Relaxed structures from a DFT study of Hf on W's site at the top of the slip by 1/2[11-1] on (112) in W (Im-3m)

They can include metastable forms and reference structures, such as a clean host or a free molecule. Learned potentials proposed many of the starting structures, and made any amorphous part.

A guest at one site (HfW101), relaxed in r2SCAN with the slip held:
102
Lattice="0 -8.9631 0 8.2331 4.4815 0 0.6495 -2.2408 22.1807" pbc="T T T"
W 0.915 -6.723 0.544
W 3.659 -6.722 0.544
W 0.915 -2.24 0.544
W 3.658 -2.241 0.544
W 6.404 -2.241 0.544
W 6.404 2.241 0.544
W 1.829 -4.482 1.834
W 4.575 -4.482 1.836
W 7.318 -4.481 1.835
W 1.83 0 1.838
W 4.574 0.001 1.837
W 7.318 0 1.835
W 2.745 -6.724 3.127
W 2.745 -2.239 3.127
W 5.487 -2.24 3.126
W 8.234 -2.242 3.126
W 5.488 2.24 3.126
W 8.234 2.242 3.126
W 0.914 -8.963 4.418
W 0.916 -4.482 4.415
W 3.657 -4.482 4.412
W 6.406 -4.481 4.419
W 3.658 0 4.425
W 6.404 0 4.418
W 1.829 -6.723 5.71
W 4.577 -6.721 5.712
W 1.829 -2.24 5.71
W 4.577 -2.243 5.711
W 7.315 -2.247 5.703
W 7.316 2.247 5.704
W 2.749 -4.482 6.977
W 5.465 -4.481 6.977
W 8.229 -4.482 7.013
W 2.751 0 6.988
W 5.505 -0.001 6.986
W 8.234 0 6.983
W 0.903 -6.691 8.282
W 3.668 -6.737 8.292
W 0.903 -2.273 8.282
W 3.666 -2.226 8.294
W 6.408 -2.246 8.288
W 6.407 2.248 8.287
W 1.835 -4.482 9.554
W 4.527 -4.481 9.575
W 7.16 -4.482 9.581
W 4.722 0 9.584
W 7.361 0 9.594
Hf 1.839 -8.964 9.663
W 4.297 -6.723 11.097
W 1.555 -6.627 11.137
W 1.558 -2.338 11.137
W 4.294 -2.239 11.098
W 7.072 -2.236 11.096
W 7.076 2.236 11.097
W 2.472 -8.963 12.449
W 2.492 -4.482 12.399
W 5.228 -4.482 12.385
W 7.983 -4.482 12.381
W 5.217 0.001 12.386
W 7.948 0 12.417
W 0.645 -6.715 13.706
W 3.4 -6.719 13.703
W 6.136 -6.718 13.687
W 0.645 -2.248 13.707
W 3.4 -2.245 13.703
W 6.137 -2.245 13.687
W 1.565 -8.963 14.975
W 1.563 -4.482 14.98
W 4.309 -4.482 14.971
W 7.053 -4.481 14.969
W 4.315 0 14.976
W 7.047 0 14.976
W 2.479 -6.723 16.271
W 5.225 -6.721 16.268
W 2.48 -2.24 16.271
W 5.224 -2.241 16.268
W 7.966 -2.243 16.268
W 7.966 2.243 16.268
W 0.649 -8.963 17.561
W 3.394 -8.963 17.558
W 0.648 -4.481 17.561
W 3.395 -4.481 17.559
W 6.139 -4.482 17.557
W 6.139 0 17.56
W 1.564 -6.722 18.851
W 4.309 -6.722 18.85
W 7.053 -6.723 18.852
W 1.564 -2.241 18.851
W 4.309 -2.241 18.851
W 7.053 -2.241 18.852
W 2.48 -8.963 20.142
W 2.479 -4.481 20.141
W 5.223 -4.482 20.141
W 7.968 -4.481 20.141
W 5.223 0 20.142
W 7.967 -0.001 20.142
W 0.65 -6.723 21.433
W 3.394 -6.722 21.433
W 6.137 -6.723 21.433
W 0.65 -2.241 21.434
W 3.394 -2.241 21.434
W 6.138 -2.241 21.433

A guest at one site (HfW101), relaxed in r2SCAN with the slip held:
102
Lattice="0 -8.9631 0 8.2331 4.4815 0 0.6495 -2.2408 22.1807" pbc="T T T"
W 0.916 -6.723 0.545
W 3.66 -6.722 0.542
W 0.914 -2.241 0.543
W 3.66 -2.241 0.543
W 6.402 -2.241 0.542
W 6.403 2.241 0.544
W 1.831 -4.482 1.835
W 4.572 -4.483 1.834
W 7.319 -4.481 1.833
W 1.831 0 1.835
W 4.572 0.002 1.834
W 7.319 0 1.833
W 2.741 -6.722 3.133
W 2.745 -2.241 3.124
W 5.492 -2.241 3.124
W 8.229 -2.241 3.121
W 5.49 2.241 3.128
W 8.234 2.241 3.126
W 0.915 -8.968 4.415
W 0.915 -4.477 4.414
W 3.664 -4.477 4.415
W 6.399 -4.479 4.412
W 3.664 -0.005 4.415
W 6.399 -0.002 4.412
W 1.838 -6.723 5.683
W 4.574 -6.722 5.715
W 1.835 -2.241 5.707
W 4.566 -2.241 5.706
W 7.316 -2.241 5.719
W 7.314 2.241 5.712
W 2.75 -4.485 6.998
W 5.491 -4.483 6.989
W 8.225 -4.51 6.978
W 2.75 0.004 6.999
W 5.492 0.001 6.99
W 8.225 0.029 6.977
Hf 0.895 -6.722 8.349
W 3.713 -6.722 8.308
W 0.917 -2.241 8.293
W 3.675 -2.241 8.282
W 6.345 -2.241 8.296
W 6.41 2.24 8.298
W 1.842 -9.036 9.626
W 4.573 -4.481 9.596
W 7.306 -4.493 9.591
W 1.837 -4.409 9.627
W 4.576 -0.001 9.596
W 7.309 0.011 9.591
W 1.577 -6.721 11.136
W 4.318 -6.723 11.111
W 1.558 -2.241 11.129
W 4.292 -2.241 11.096
W 7.058 -2.24 11.101
W 7.049 2.24 11.109
W 2.481 -8.963 12.409
W 2.481 -4.482 12.409
W 5.224 -4.482 12.393
W 7.965 -4.48 12.393
W 5.225 0 12.393
W 7.965 -0.001 12.394
W 0.648 -6.722 13.694
W 3.399 -6.723 13.697
W 6.14 -6.722 13.697
W 0.648 -2.241 13.702
W 3.393 -2.241 13.694
W 6.135 -2.241 13.688
W 1.564 -8.962 14.974
W 1.564 -4.482 14.974
W 4.31 -4.481 14.973
W 7.052 -4.481 14.971
W 4.31 0 14.973
W 7.051 -0.002 14.972
W 2.479 -6.722 16.266
W 5.224 -6.722 16.266
W 2.479 -2.24 16.266
W 5.224 -2.241 16.263
W 7.967 -2.241 16.262
W 7.968 2.241 16.266
W 0.649 -8.962 17.557
W 3.395 -8.963 17.557
W 0.649 -4.482 17.557
W 3.394 -4.482 17.557
W 6.139 -4.482 17.557
W 6.138 0 17.557
W 1.564 -6.722 18.848
W 4.309 -6.722 18.848
W 7.053 -6.723 18.848
W 1.565 -2.241 18.847
W 4.309 -2.241 18.848
W 7.053 -2.24 18.849
W 2.479 -8.963 20.139
W 2.479 -4.481 20.14
W 5.223 -4.482 20.139
W 7.969 -4.482 20.14
W 5.223 0 20.14
W 7.968 0 20.14
W 0.649 -6.723 21.432
W 3.393 -6.722 21.43
W 6.139 -6.722 21.43
W 0.649 -2.241 21.432
W 3.393 -2.241 21.43
W 6.139 -2.241 21.43

A guest at one site (HfW101), relaxed in r2SCAN with the slip held:
102
Lattice="0 -8.9631 0 8.2331 4.4815 0 0.6495 -2.2408 22.1807" pbc="T T T"
W 0.915 -6.722 0.541
W 3.66 -6.722 0.543
W 0.915 -2.241 0.542
W 3.66 -2.241 0.542
W 6.402 -2.239 0.541
W 6.402 2.239 0.541
W 1.831 -4.481 1.835
W 4.575 -4.482 1.833
W 7.319 -4.482 1.831
W 1.826 0 1.827
W 4.572 0 1.84
W 7.32 0 1.837
W 2.743 -6.717 3.123
W 2.744 -2.246 3.123
W 5.493 -2.246 3.124
W 8.229 -2.242 3.12
W 5.493 2.245 3.124
W 8.229 2.243 3.12
W 0.908 -8.963 4.418
W 0.911 -4.482 4.423
W 3.665 -4.481 4.416
W 6.398 -4.481 4.413
W 3.669 0 4.38
W 6.405 0 4.417
W 1.82 -6.688 5.696
W 4.582 -6.72 5.718
W 1.82 -2.275 5.696
W 4.582 -2.243 5.718
W 7.32 -2.24 5.713
W 7.32 2.24 5.713
W 2.744 -4.481 7.003
W 5.497 -4.481 6.996
W 8.195 -4.482 6.994
Hf 2.746 0 7.008
W 5.528 0 7.001
W 8.223 0 7.002
W 0.906 -6.721 8.308
W 3.667 -6.688 8.327
W 3.668 -2.275 8.329
W 0.905 -2.242 8.309
W 6.405 -2.24 8.308
W 6.405 2.241 8.308
W 1.809 -8.963 9.639
W 1.812 -4.482 9.6
W 4.591 -4.482 9.59
W 7.317 -4.48 9.597
W 4.586 0 9.598
W 7.329 0 9.602
W 1.57 -6.708 11.115
W 4.303 -6.728 11.114
W 1.573 -2.256 11.115
W 4.303 -2.236 11.114
W 7.052 -2.237 11.107
W 7.051 2.239 11.106
W 2.478 -8.963 12.403
W 2.479 -4.482 12.398
W 5.221 -4.482 12.391
W 7.969 -4.482 12.387
W 5.225 0 12.394
W 7.967 0 12.397
W 0.648 -6.722 13.694
W 3.395 -6.722 13.695
W 6.138 -6.722 13.692
W 0.648 -2.242 13.693
W 3.396 -2.24 13.695
W 6.138 -2.241 13.691
W 1.563 -8.963 14.97
W 1.565 -4.481 14.972
W 4.309 -4.481 14.97
W 7.052 -4.482 14.968
W 4.31 0 14.971
W 7.053 0 14.971
W 2.479 -6.723 16.264
W 5.224 -6.722 16.263
W 2.478 -2.241 16.264
W 5.224 -2.241 16.264
W 7.968 -2.241 16.263
W 7.968 2.241 16.264
W 0.649 -8.963 17.555
W 3.394 -8.963 17.554
W 0.649 -4.481 17.555
W 3.394 -4.482 17.555
W 6.139 -4.482 17.554
W 6.139 0 17.555
W 1.564 -6.722 18.847
W 4.309 -6.722 18.847
W 7.053 -6.723 18.846
W 1.565 -2.241 18.847
W 4.309 -2.241 18.845
W 7.052 -2.241 18.847
W 2.479 -8.963 20.138
W 2.479 -4.481 20.138
W 5.223 -4.482 20.137
W 7.968 -4.482 20.137
W 5.223 0 20.138
W 7.969 0.001 20.137
W 0.65 -6.722 21.431
W 3.393 -6.722 21.43
W 6.138 -6.722 21.43
W 0.648 -2.241 21.429
W 3.395 -2.241 21.432
W 6.14 -2.241 21.429

A guest at one site (HfW101), relaxed in r2SCAN with the slip held:
102
Lattice="0 -8.9631 0 8.2331 4.4815 0 0.6495 -2.2408 22.1807" pbc="T T T"
Hf 0.915 -6.722 0.548
W 3.698 -6.723 0.55
W 0.915 -2.241 0.548
W 3.67 -2.241 0.543
W 6.364 -2.241 0.546
W 6.392 2.241 0.554
W 4.571 -4.481 1.849
W 7.31 -4.483 1.846
W 4.571 -0.001 1.85
W 7.311 0.001 1.846
W 1.841 -4.446 1.862
W 1.84 -0.036 1.862
W 2.75 -6.722 3.144
W 2.748 -2.24 3.138
W 5.486 -2.241 3.143
W 5.495 2.241 3.147
W 8.228 2.24 3.144
W 8.226 -2.241 3.177
W 0.915 -8.969 4.439
W 0.916 -4.476 4.439
W 3.663 -4.483 4.44
W 6.399 -4.486 4.438
W 3.663 0.001 4.441
W 6.399 0.004 4.438
W 1.833 -6.722 5.735
W 4.574 -6.722 5.733
W 1.829 -2.241 5.728
W 4.572 -2.241 5.727
W 7.318 -2.241 5.726
W 7.318 2.241 5.731
W 2.744 -4.482 7.009
W 5.489 -4.48 7.009
W 8.232 -4.481 7.008
W 2.744 0 7.009
W 5.49 -0.001 7.009
W 8.232 0 7.008
W 0.914 -6.722 8.304
W 3.661 -6.722 8.307
W 0.914 -2.241 8.306
W 3.659 -2.241 8.307
W 6.403 -2.241 8.308
W 6.403 2.24 8.306
W 1.83 -8.962 9.592
W 1.829 -4.482 9.593
W 4.574 -4.482 9.594
W 7.319 -4.482 9.593
W 4.574 0 9.595
W 7.318 0 9.594
W 1.564 -6.722 11.099
W 4.308 -6.722 11.1
W 1.565 -2.241 11.098
W 4.309 -2.241 11.098
W 7.053 -2.241 11.1
W 7.053 2.241 11.099
W 2.479 -8.963 12.383
W 2.479 -4.481 12.385
W 5.223 -4.481 12.385
W 7.969 -4.482 12.385
W 5.223 0 12.386
W 7.968 0 12.386
W 0.65 -6.723 13.683
W 3.394 -6.722 13.682
W 6.138 -6.722 13.682
W 0.649 -2.241 13.683
W 3.393 -2.241 13.682
W 6.138 -2.241 13.682
W 1.566 -8.963 14.962
W 1.564 -4.482 14.961
W 4.309 -4.481 14.961
W 7.052 -4.481 14.96
W 4.309 0 14.96
W 7.052 0 14.961
W 2.48 -6.722 16.255
W 5.222 -6.723 16.254
W 2.48 -2.241 16.255
W 5.222 -2.24 16.254
W 7.968 -2.241 16.253
W 7.968 2.241 16.253
W 0.646 -8.963 17.541
W 0.65 -4.481 17.548
W 3.394 -4.482 17.546
W 6.138 -4.482 17.544
W 6.14 0 17.55
W 3.393 -8.963 17.551
W 1.564 -6.717 18.836
W 4.313 -6.718 18.837
W 7.049 -6.721 18.835
W 1.563 -2.246 18.836
W 4.313 -2.245 18.837
W 7.049 -2.242 18.835
W 2.487 -8.963 20.098
W 2.485 -4.481 20.131
W 5.218 -4.481 20.128
W 7.962 -4.482 20.131
W 5.226 0 20.132
W 7.964 0 20.138
W 0.639 -6.687 21.413
W 3.402 -6.721 21.43
W 6.141 -6.723 21.426
W 0.639 -2.276 21.413
W 3.402 -2.243 21.43
W 6.141 -2.24 21.427

A guest at one site (HfW101), relaxed in r2SCAN with the slip held:
102
Lattice="0 -8.9631 0 8.2331 4.4815 0 0.6495 -2.2408 22.1807" pbc="T T T"
W 0.925 -6.757 0.569
W 3.657 -6.723 0.556
W 0.926 -2.206 0.569
W 3.657 -2.24 0.556
W 6.395 -2.243 0.552
W 6.395 2.243 0.553
W 1.833 0 1.844
W 4.572 0 1.849
W 1.835 -4.482 1.851
W 4.579 -4.481 1.854
W 7.313 -4.482 1.851
W 7.311 0 1.883
W 2.748 -6.721 3.148
W 2.748 -2.242 3.147
W 5.484 -2.245 3.145
W 8.234 -2.247 3.146
W 5.484 2.245 3.145
W 8.234 2.247 3.146
W 0.914 -8.963 4.433
W 0.918 -4.481 4.441
W 3.659 -4.482 4.438
W 6.403 -4.482 4.436
W 3.657 0 4.432
W 6.404 0 4.431
W 1.829 -6.722 5.73
W 4.575 -6.723 5.729
W 1.829 -2.241 5.73
W 4.575 -2.24 5.729
W 7.317 -2.241 5.728
W 7.318 2.241 5.728
W 2.746 -4.482 7.008
W 5.489 -4.482 7.007
W 8.234 -4.482 7.007
W 2.745 0 7.007
W 5.488 0 7.008
W 8.231 0 7.006
W 0.914 -6.722 8.305
W 3.659 -6.722 8.307
W 0.915 -2.241 8.305
W 3.659 -2.241 8.306
W 6.404 -2.241 8.306
W 6.404 2.241 8.306
W 1.83 -8.964 9.59
W 1.828 -4.481 9.591
W 4.574 -4.481 9.591
W 7.318 -4.482 9.591
W 4.576 0 9.591
W 7.319 0.001 9.593
W 1.564 -6.723 11.095
W 4.307 -6.722 11.098
W 1.564 -2.24 11.097
W 4.309 -2.241 11.097
W 7.055 -2.241 11.098
W 7.053 2.242 11.098
W 2.479 -8.964 12.383
W 2.479 -4.481 12.382
W 5.223 -4.481 12.382
W 7.968 -4.481 12.383
W 5.224 -0.001 12.381
W 7.968 0 12.384
W 0.651 -6.722 13.682
W 3.395 -6.723 13.68
W 6.138 -6.722 13.681
W 0.649 -2.241 13.681
W 3.394 -2.241 13.681
W 6.137 -2.241 13.68
W 1.565 -8.963 14.96
W 1.565 -4.481 14.96
W 4.308 -4.483 14.959
W 7.053 -4.481 14.959
W 4.308 0.001 14.959
W 7.053 0 14.959
W 5.223 -2.241 16.25
W 7.964 -2.241 16.247
W 2.479 -6.722 16.258
W 5.226 -6.722 16.256
W 2.48 -2.241 16.252
W 7.969 2.241 16.255
W 0.649 -8.969 17.542
W 3.398 -8.967 17.543
W 0.649 -4.476 17.542
W 3.398 -4.477 17.544
W 6.135 -4.48 17.541
W 6.134 -0.001 17.541
W 1.571 -6.722 18.805
W 4.311 -6.722 18.839
W 7.049 -6.722 18.845
W 1.57 -2.241 18.838
W 4.303 -2.241 18.834
W 7.047 -2.241 18.837
W 2.487 -8.965 20.136
W 2.487 -4.479 20.136
W 5.226 -4.482 20.132
W 7.957 -4.516 20.119
W 5.226 0.001 20.132
W 7.957 0.035 20.119
Hf 0.649 -6.722 21.434
W 3.433 -6.722 21.436
W 6.127 -6.722 21.44
W 0.649 -2.241 21.434
W 3.405 -2.241 21.429
W 6.099 -2.241 21.433
